Relaxed structures from a DFT study of O on C's site at the Si core of the 30° Shockley partial in SiC (F-43m)

They can include metastable forms and reference structures, such as a clean host or a free molecule. Learned potentials proposed many of the starting structures, and made any amorphous part.

The defect in the dipole's cell (C287OSi288), relaxed in r2SCAN:
576
Lattice="16.4965 -15.1155 0.7512 15.6266 15.1155 -0.6638 0 0 12.3218" pbc="T T T"
C 9.608 7.232 -0.278
Si 20.346 5.344 -0.162
C 20.321 7.223 -0.167
Si 11.398 7.852 -0.196
Si 22.094 7.859 -0.225
C 11.425 9.745 -0.175
Si 13.287 2.831 -0.089
Si 18.622 2.826 -0.075
C 13.243 4.742 -0.14
C 18.573 4.713 -0.117
Si 15.028 5.258 -0.09
Si 16.849 7.854 -0.091
C 16.751 9.707 -0.1
Si 18.549 10.349 -0.121
Si 13.217 10.373 -0.11
C 18.562 12.236 -0.07
Si 11.671 0.305 0.041
Si 16.938 0.309 0.033
C 16.855 2.199 -0.05
C 13.267 12.258 -0.038
Si 15.066 12.892 -0.019
C 9.977 -0.357 0.115
O 15.124 7.138 0.078
Si 9.989 -2.249 0.229
Si 20.633 -2.189 0.178
C 22.518 -5.332 0.314
C 24.32 -2.76 0.331
Si 8.253 -4.814 0.367
Si 24.313 -4.682 0.383
C 8.273 -2.993 0.361
C 6.462 -5.392 0.455
Si 4.704 -2.238 0.548
Si 26.148 -2.173 0.65
C 4.734 -0.341 0.658
Si 3.048 0.317 0.744
C 31.683 -0.326 0.844
Si 29.929 0.316 0.896
C 3.237 2.209 0.913
C 26.303 -0.285 0.955
Si 5.059 2.821 0.973
Si 26.524 2.895 1.138
C 5.099 4.714 1.056
C 26.545 4.766 1.17
Si 6.905 5.321 1.186
Si 8.706 7.876 1.233
C 7.369 -0.5 1.259
C 8.788 2.149 1.316
C 24.752 2.349 1.259
C 10.531 4.706 1.325
Si 22.996 5.388 1.29
C 12.335 7.223 1.343
C 22.984 7.256 1.298
Si 10.568 2.813 1.385
Si 21.273 2.844 1.405
C 15.914 4.708 1.444
C 21.237 4.728 1.37
Si 12.314 5.333 1.382
Si 17.692 5.33 1.434
C 17.67 7.214 1.429
Si 19.447 7.85 1.388
C 14.119 9.719 1.413
C 19.43 9.728 1.403
C 23.087 -0.309 1.492
C 14.183 2.198 1.476
C 19.517 2.204 1.469
Si 15.955 2.814 1.481
Si 14.079 7.864 1.486
Si 15.894 10.368 1.451
C 15.933 12.253 1.509
Si 17.72 12.892 1.499
C 12.525 -0.323 1.619
C 17.845 -0.318 1.585
Si 9.002 0.272 1.571
Si 14.28 0.309 1.585
Si 19.601 0.318 1.552
Si 24.727 0.529 1.593
C 14.402 -12.904 1.693
Si 16.185 -12.273 1.671
C 16.231 -10.383 1.73
Si 18.018 -9.755 1.741
Si 16.219 -4.719 1.737
C 16.172 -2.834 1.688
Si 12.609 -2.209 1.706
Si 17.942 -2.204 1.684
Si 12.691 -9.736 1.78
C 12.69 -7.856 1.797
C 18.031 -7.864 1.763
Si 14.465 -7.231 1.765
Si 19.819 -7.238 1.798
C 14.445 -5.347 1.752
C 19.81 -5.347 1.779
Si 10.888 -4.733 1.816
Si 21.596 -4.712 1.826
C 10.855 -2.851 1.781
C 21.556 -2.822 1.762
Si 7.359 -2.302 1.841
Si 23.333 -2.158 1.783
C 23.416 -7.885 1.914
Si 9.136 -7.247 1.898
C 9.124 -5.378 1.91
C 25.22 -5.329 1.958
Si 5.578 -4.763 2.011
C 5.589 -2.893 2.038
Si 27.023 -4.724 2.106
Si 5.798 0.274 2.114
C 27.066 -2.834 2.184
Si 28.881 -2.217 2.259
C 2.189 -0.329 2.277
Si 0.442 0.313 2.326
C 29.03 -0.324 2.415
Si 27.297 0.324 2.504
C 5.99 2.154 2.504
C 27.379 2.225 2.647
Si 25.662 5.386 2.733
Si 7.819 2.747 2.779
Si 23.891 2.948 2.828
C 7.816 4.666 2.762
C 23.877 4.801 2.819
Si 9.61 5.321 2.838
C 9.618 7.23 2.796
C 22.164 2.225 2.945
C 13.224 4.708 2.94
Si 20.349 5.346 2.92
C 20.329 7.228 2.916
Si 11.416 7.859 2.886
Si 22.099 7.867 2.857
C 11.422 9.75 2.904
Si 22.224 0.332 3.043
C 11.484 2.186 2.967
C 16.86 2.195 3.031
Si 13.267 2.817 2.995
Si 18.624 2.826 3.007
C 18.581 4.711 2.966
Si 15.009 5.327 2.978
C 14.999 7.215 2.955
Si 16.78 7.847 2.971
C 16.779 9.736 2.979
Si 13.215 10.36 2.971
Si 18.561 10.367 2.962
C 13.262 12.255 3.039
C 18.6 12.256 3.009
C 15.192 -0.32 3.129
C 20.486 -0.31 3.12
Si 11.586 0.303 3.134
Si 16.947 0.308 3.113
Si 15.058 12.895 3.065
C 17.06 -12.906 3.201
Si 18.856 -12.275 3.212
C 13.511 -2.839 3.245
C 18.853 -2.832 3.249
Si 15.272 -2.206 3.216
C 9.791 -0.341 3.216
Si 13.529 -12.266 3.252
C 13.567 -10.376 3.304
C 18.905 -10.384 3.282
Si 20.702 -9.762 3.336
Si 15.347 -9.749 3.28
C 15.354 -7.861 3.301
Si 17.135 -7.235 3.3
C 11.785 -5.356 3.341
C 17.119 -5.347 3.287
Si 13.552 -4.723 3.293
Si 18.901 -4.72 3.302
Si 9.944 -2.218 3.314
Si 20.628 -2.195 3.264
C 10.032 -7.865 3.411
C 20.721 -7.865 3.352
Si 11.802 -7.234 3.35
Si 22.516 -7.238 3.426
C 22.521 -5.329 3.394
C 24.33 -2.748 3.407
C 6.456 -5.374 3.536
Si 8.218 -4.735 3.454
Si 24.318 -4.676 3.461
C 8.179 -2.817 3.452
Si 4.768 -2.243 3.625
Si 26.178 -2.186 3.727
C 4.947 -0.35 3.714
Si 3.147 0.302 3.807
C 31.655 -0.325 3.929
C 26.419 -0.317 4.046
Si 29.907 0.318 3.986
Si 24.774 0.527 3.958
C 3.261 2.197 3.987
Si 5.074 2.81 4.046
C 5.105 4.709 4.128
Si 26.538 2.902 4.223
C 24.782 2.342 4.345
C 26.551 4.771 4.252
Si 6.907 5.32 4.262
Si 8.709 7.876 4.312
C 8.751 2.128 4.416
C 10.518 4.694 4.408
Si 22.994 5.391 4.378
C 12.304 7.221 4.436
C 22.984 7.257 4.38
Si 10.551 2.797 4.471
Si 21.269 2.846 4.488
C 15.908 4.707 4.516
C 21.236 4.729 4.452
Si 12.309 5.329 4.465
Si 17.68 5.337 4.504
C 17.662 7.22 4.499
Si 19.436 7.849 4.469
Si 14.087 7.851 4.486
C 14.108 9.738 4.505
C 19.429 9.727 4.486
Si 15.893 10.369 4.531
C 23.197 -0.272 4.597
Si 14.284 0.308 4.645
Si 19.589 0.319 4.644
C 14.184 2.194 4.552
C 19.513 2.204 4.552
Si 15.954 2.822 4.56
C 15.936 12.257 4.583
Si 17.723 12.895 4.569
C 12.532 -0.327 4.667
C 17.837 -0.319 4.671
C 14.395 -12.902 4.774
Si 16.18 -12.271 4.752
C 16.229 -10.381 4.811
Si 18.016 -9.751 4.822
C 18.031 -7.861 4.844
Si 14.465 -7.23 4.847
C 14.445 -5.346 4.835
Si 16.219 -4.719 4.82
C 10.855 -2.857 4.836
C 16.171 -2.834 4.771
C 21.572 -2.809 4.842
Si 12.609 -2.212 4.774
Si 17.939 -2.204 4.767
Si 8.928 0.263 4.823
Si 12.694 -9.734 4.862
C 12.692 -7.854 4.88
Si 19.819 -7.235 4.878
C 19.813 -5.341 4.859
Si 10.889 -4.737 4.883
Si 21.602 -4.704 4.906
Si 23.362 -2.14 4.87
C 23.418 -7.885 4.99
Si 9.137 -7.249 4.96
C 9.125 -5.382 4.956
C 25.218 -5.329 5.037
Si 5.574 -4.768 5.103
Si 7.336 -2.296 5.103
Si 27.021 -4.726 5.19
C 5.577 -2.901 5.151
C 27.061 -2.834 5.276
Si 28.876 -2.211 5.346
C 2.202 -0.325 5.321
Si 0.45 0.314 5.383
Si 5.72 0.291 5.367
C 29.006 -0.316 5.516
Si 27.25 0.337 5.603
C 5.956 2.178 5.603
C 7.34 -0.489 5.682
C 27.379 2.23 5.732
C 7.807 4.674 5.845
Si 25.657 5.389 5.814
Si 7.797 2.761 5.87
Si 23.896 2.907 5.897
C 23.881 4.779 5.894
Si 9.605 5.325 5.919
C 9.604 7.231 5.879
Si 22.093 7.859 5.937
C 11.5 2.187 6.045
C 22.161 2.226 6.02
C 13.224 4.71 6.019
C 18.573 4.714 6.046
Si 15.002 5.334 6.044
Si 20.342 5.346 6
C 14.986 7.222 6.023
C 20.323 7.224 5.996
Si 11.398 7.852 5.96
Si 16.768 7.851 6.04
C 11.422 9.749 5.985
Si 13.219 10.376 6.045
Si 18.549 10.36 6.04
Si 22.258 0.344 6.106
C 16.855 2.196 6.112
Si 13.274 2.825 6.071
Si 18.618 2.829 6.087
C 16.773 9.735 6.059
C 18.569 12.245 6.091
C 13.266 12.264 6.119
Si 15.066 12.896 6.143
C 15.174 -0.319 6.212
C 20.503 -0.304 6.185
Si 11.667 0.301 6.202
Si 16.936 0.31 6.195
C 17.063 -12.906 6.275
Si 13.528 -12.266 6.336
Si 18.86 -12.276 6.286
C 13.5 -2.835 6.327
C 18.856 -2.83 6.328
Si 15.265 -2.205 6.297
Si 20.632 -2.189 6.339
C 9.974 -0.362 6.276
C 13.568 -10.376 6.385
C 18.907 -10.385 6.356
Si 20.704 -9.767 6.412
Si 15.347 -9.749 6.362
C 15.355 -7.861 6.382
C 20.72 -7.868 6.429
Si 11.798 -7.23 6.432
Si 17.136 -7.234 6.381
C 11.776 -5.35 6.423
C 17.121 -5.346 6.367
Si 13.547 -4.72 6.375
Si 18.903 -4.718 6.383
Si 9.988 -2.251 6.39
C 10.023 -7.852 6.493
Si 22.515 -7.241 6.504
C 22.518 -5.332 6.473
Si 8.253 -4.815 6.528
Si 24.312 -4.681 6.542
C 8.273 -2.994 6.522
C 24.32 -2.759 6.49
C 6.463 -5.392 6.616
Si 4.706 -2.234 6.709
Si 26.148 -2.171 6.809
C 4.735 -0.338 6.819
Si 3.048 0.319 6.905
C 31.683 -0.323 7.005
C 26.303 -0.283 7.114
Si 29.929 0.318 7.055
C 3.236 2.21 7.074
Si 5.058 2.821 7.134
C 5.097 4.713 7.216
Si 26.524 2.895 7.298
C 26.546 4.766 7.331
Si 6.902 5.321 7.347
C 7.368 -0.502 7.42
C 24.752 2.349 7.42
Si 8.697 7.876 7.389
C 8.784 2.146 7.477
Si 10.564 2.811 7.545
C 10.524 4.702 7.486
C 21.235 4.729 7.532
Si 12.307 5.336 7.535
Si 22.995 5.388 7.451
C 12.296 7.224 7.51
C 22.981 7.256 7.461
Si 19.431 7.851 7.544
C 14.18 2.196 7.635
C 19.515 2.206 7.631
Si 15.949 2.826 7.637
Si 21.272 2.846 7.566
C 15.902 4.71 7.594
Si 17.674 5.34 7.587
C 17.657 7.223 7.577
Si 14.076 7.863 7.551
C 14.107 9.749 7.579
C 19.43 9.73 7.563
Si 15.89 10.371 7.603
C 17.844 -0.315 7.748
C 23.088 -0.309 7.653
Si 9 0.27 7.731
Si 14.279 0.31 7.745
Si 19.6 0.32 7.714
C 15.933 12.259 7.671
Si 17.719 12.894 7.659
Si 16.185 -12.272 7.832
C 16.172 -2.833 7.849
Si 17.942 -2.202 7.846
C 12.524 -0.325 7.78
Si 24.727 0.529 7.754
C 14.402 -12.902 7.853
C 16.231 -10.382 7.891
Si 18.018 -9.755 7.902
Si 12.691 -9.736 7.941
C 18.031 -7.864 7.924
Si 14.465 -7.231 7.926
C 14.446 -5.347 7.914
C 19.81 -5.347 7.94
Si 16.22 -4.719 7.899
C 10.854 -2.852 7.942
C 21.556 -2.823 7.923
Si 12.609 -2.209 7.867
Si 23.333 -2.158 7.944
C 12.691 -7.856 7.959
Si 19.819 -7.238 7.958
Si 10.887 -4.734 7.978
Si 21.597 -4.712 7.986
Si 7.358 -2.303 8.002
C 23.409 -7.885 8.071
Si 9.135 -7.247 8.06
C 9.124 -5.379 8.071
C 25.215 -5.328 8.116
Si 5.575 -4.763 8.172
C 5.589 -2.893 8.199
Si 27.017 -4.72 8.263
C 27.064 -2.829 8.342
Si 5.797 0.274 8.275
Si 28.879 -2.211 8.416
C 2.19 -0.327 8.438
Si 0.442 0.314 8.488
C 29.029 -0.319 8.573
Si 27.296 0.325 8.664
C 5.989 2.154 8.665
C 27.379 2.226 8.807
Si 7.817 2.747 8.94
C 7.812 4.665 8.924
Si 25.661 5.386 8.894
Si 23.891 2.948 8.989
C 23.877 4.8 8.979
Si 9.604 5.322 8.995
C 9.593 7.231 8.953
Si 11.385 7.865 9.023
Si 22.092 7.867 9.018
C 11.483 2.186 9.127
C 22.164 2.225 9.105
C 13.22 4.713 9.101
C 18.573 4.717 9.125
Si 15.004 5.335 9.121
Si 20.343 5.348 9.08
C 14.999 7.215 9.081
C 20.315 7.23 9.078
Si 16.77 7.85 9.114
C 16.773 9.737 9.14
C 11.408 9.759 9.063
Si 13.202 10.376 9.109
Si 18.558 10.367 9.118
Si 22.224 0.332 9.204
C 16.854 2.206 9.194
Si 13.265 2.82 9.151
Si 18.621 2.831 9.166
C 13.254 12.269 9.201
C 18.599 12.256 9.169
Si 15.056 12.896 9.224
C 15.191 -0.318 9.29
C 20.486 -0.31 9.281
Si 11.586 0.304 9.294
Si 16.945 0.314 9.275
C 17.059 -12.905 9.362
Si 13.529 -12.265 9.413
Si 18.856 -12.275 9.373
C 18.905 -10.384 9.443
Si 15.347 -9.749 9.441
C 17.12 -5.346 9.448
C 13.511 -2.838 9.406
C 18.854 -2.832 9.41
Si 15.272 -2.205 9.377
Si 20.629 -2.195 9.424
C 9.791 -0.342 9.377
C 13.567 -10.376 9.465
Si 20.702 -9.763 9.497
C 15.354 -7.861 9.462
C 20.72 -7.865 9.513
Si 11.802 -7.234 9.511
Si 17.136 -7.234 9.461
C 11.785 -5.356 9.502
Si 13.552 -4.722 9.455
Si 18.901 -4.72 9.463
Si 9.943 -2.218 9.475
C 10.032 -7.865 9.572
Si 22.515 -7.239 9.587
C 22.52 -5.329 9.555
Si 8.217 -4.735 9.615
Si 24.317 -4.677 9.622
C 8.178 -2.817 9.614
C 24.33 -2.749 9.568
C 6.454 -5.374 9.697
Si 4.767 -2.244 9.785
Si 26.178 -2.186 9.888
C 4.947 -0.351 9.875
Si 3.146 0.302 9.968
C 31.655 -0.324 10.092
Si 29.906 0.317 10.148
Si 24.775 0.527 10.118
C 3.26 2.197 10.148
C 26.42 -0.317 10.207
Si 5.073 2.81 10.208
C 5.104 4.708 10.29
Si 13.902 7.976 10.335
Si 26.538 2.902 10.384
C 26.551 4.771 10.413
Si 6.905 5.32 10.423
C 24.782 2.342 10.505
Si 22.993 5.391 10.538
C 22.982 7.257 10.539
Si 8.703 7.876 10.474
C 8.752 2.128 10.577
Si 10.551 2.799 10.629
Si 21.269 2.846 10.648
C 10.518 4.694 10.568
C 21.234 4.729 10.611
Si 12.304 5.331 10.621
C 12.257 7.214 10.59
Si 19.428 7.852 10.634
C 19.424 9.726 10.646
C 14.183 2.2 10.711
C 19.513 2.205 10.711
Si 15.949 2.827 10.725
C 15.9 4.736 10.684
Si 17.682 5.336 10.662
C 17.63 7.219 10.67
C 14.103 9.772 10.664
Si 15.892 10.37 10.686
C 15.935 12.253 10.745
Si 17.721 12.892 10.728
C 12.533 -0.324 10.828
C 17.837 -0.317 10.831
C 23.197 -0.272 10.758
Si 14.284 0.31 10.806
Si 19.589 0.319 10.804
C 14.395 -12.902 10.935
Si 16.18 -12.271 10.914
C 16.171 -2.833 10.932
Si 12.609 -2.211 10.935
Si 17.939 -2.203 10.927
C 16.229 -10.381 10.972
Si 18.016 -9.752 10.983
Si 12.694 -9.734 11.023
C 12.692 -7.854 11.041
C 18.031 -7.861 11.005
Si 14.466 -7.23 11.008
Si 19.82 -7.235 11.04
C 14.446 -5.346 10.996
C 19.814 -5.342 11.02
Si 10.888 -4.736 11.044
Si 16.219 -4.719 10.981
C 10.856 -2.856 10.997
C 21.573 -2.809 11.003
Si 23.362 -2.141 11.032
Si 8.929 0.264 10.983
Si 9.136 -7.249 11.12
C 9.125 -5.382 11.117
Si 21.603 -4.705 11.067
C 23.414 -7.886 11.153
C 25.215 -5.33 11.201
Si 5.572 -4.769 11.263
Si 27.016 -4.725 11.35
C 5.575 -2.903 11.312
Si 7.336 -2.296 11.264
C 27.059 -2.834 11.44
Si 28.874 -2.21 11.509
C 2.202 -0.327 11.483
Si 0.449 0.313 11.545
Si 5.72 0.29 11.528
C 29.006 -0.316 11.68
C 7.34 -0.49 11.842
Si 27.25 0.336 11.765
C 5.957 2.177 11.764
C 27.378 2.23 11.894
Si 7.799 2.762 12.031
C 7.81 4.675 12.006
Si 25.657 5.388 11.974
Si 23.896 2.906 12.057
C 23.881 4.779 12.054
Si 9.61 5.326 12.079
C 11.508 2.199 12.206
C 22.161 2.226 12.18
C 20.503 -0.304 12.344
Si 22.258 0.343 12.266
C 17.063 -12.907 12.436
Si 18.86 -12.277 12.448
C 15.175 -0.318 12.373
Si 13.528 -12.266 12.498
C 13.568 -10.376 12.547
C 18.907 -10.385 12.518
Si 15.347 -9.749 12.523
C 15.355 -7.861 12.543
Si 17.136 -7.234 12.542
C 17.121 -5.346 12.528
Si 13.547 -4.719 12.535
Si 18.903 -4.718 12.543
C 13.501 -2.834 12.487
C 18.857 -2.83 12.488
Si 15.265 -2.205 12.458
Si 20.704 -9.767 12.574
C 20.721 -7.869 12.592
Si 11.798 -7.23 12.592
C 11.776 -5.35 12.584
C 10.023 -7.852 12.653
Si 22.516 -7.241 12.667
